Computed properties of K2Li2TiS4 (P1)

K2Li2TiS4 was built from K2Ag2TiS4 (C222; itself a constructed crystal) by rearranging the Ti and Ag atoms into a pattern of space group P1, then replacing Ag by Li.

Method
Structure relaxed by r2SCAN in the program VASP. Also run on that structure: the hybrid HSE06 (VASP).

Computing times, on virtual CPUs of a shared Intel Xeon server
Method | k-points | One run
r2SCAN (VASP) | 3×3×3 | 6.9 min on 4 CPUs
mBEEF (VASP) | 3×3×3 | 11 min on 2 CPUs
M11 (VASP) | 2×2×2 | 8 min on 16 CPUs
HSE06 (VASP) | 2×2×2 | 3.6 min on 16 CPUs
One run is the wall time to compute the 18-atom cell from scratch, at fixed geometry with those k-points, plus any analysis of its bands, orbitals and charges, which differs between methods.

The formation energy's elemental references include the S8 molecule. Optical values are for the mean permittivity over polarisations, from direct transitions, broadened by 0.1 eV or more, and lack excitons, local fields and phonons. They have a k-mesh of their own (4×4×4), which can leave them a few per cent off. For HSE06 they come from the transitions of r2SCAN, all moved by the difference between the direct gaps, which can jump by a few tenths of an eV where that gap changes its k-point or its bands. The onset of absorption is not the band gap. In tests on known crystals, it was typically 23% too low in PBEsol and 8% too low in r2SCAN, but 9% too high with the hybrid HSE06.

Structure
The crystal is triclinic (P1). Its primitive cell in extended XYZ format, in Å:
18
Lattice="2.9675 -6.5258 -0.0481 5.9059 0.0206 5.7487 -5.7956 0.0998 5.6325" pbc="T T T"
S 4.548 -1.065 4.442
S -1.598 -1.328 4.352
S 4.512 -4.925 4.347
S -1.275 -5.208 4.382
S 1.469 -5.343 6.938
S 1.583 -5.121 1.251
S 1.411 -1.224 1.298
S 1.66 -1.483 6.951
K -1.106 -3.087 7.224
K 4.284 -3.344 7.071
K 1.795 -3.259 4.291
K 1.379 -3.09 9.794
Ti -2.779 -0.007 5.666
Ti 8.76 -6.408 5.753
Li 5.812 -6.367 5.668
Li 0.271 -0.038 5.618
Li 5.72 -6.321 2.994
Li 2.901 -0.17 8.383

Properties
Property | Method and value
Band gap (eV) | r2SCAN gives 0.73, HSE06 gives 1.53
Formation energy (eV/atom) | r2SCAN gives −1.474
Volume per atom (Å³) | r2SCAN gives 24.06
Onset of strong absorption (10 per μm), in eV | r2SCAN gives 2.79, HSE06 gives 3.43

In r2SCAN the gap is nearly direct in this ordered cell; the valence edge is mainly S p; the conduction edge is mainly Ti d. M11 typically makes a semiconductor's gap 4.2 eV too wide. The hybrid M11 in the program VASP disagrees on the band gap, giving 6.41 eV. LDA in the program GPAW disagrees on the volume per atom, giving 21.81 Å³.

Stability
At 0 K, the machine-learned potential MACE-MPA-0+D3(BJ) finds no imaginary vibration at the zone centre.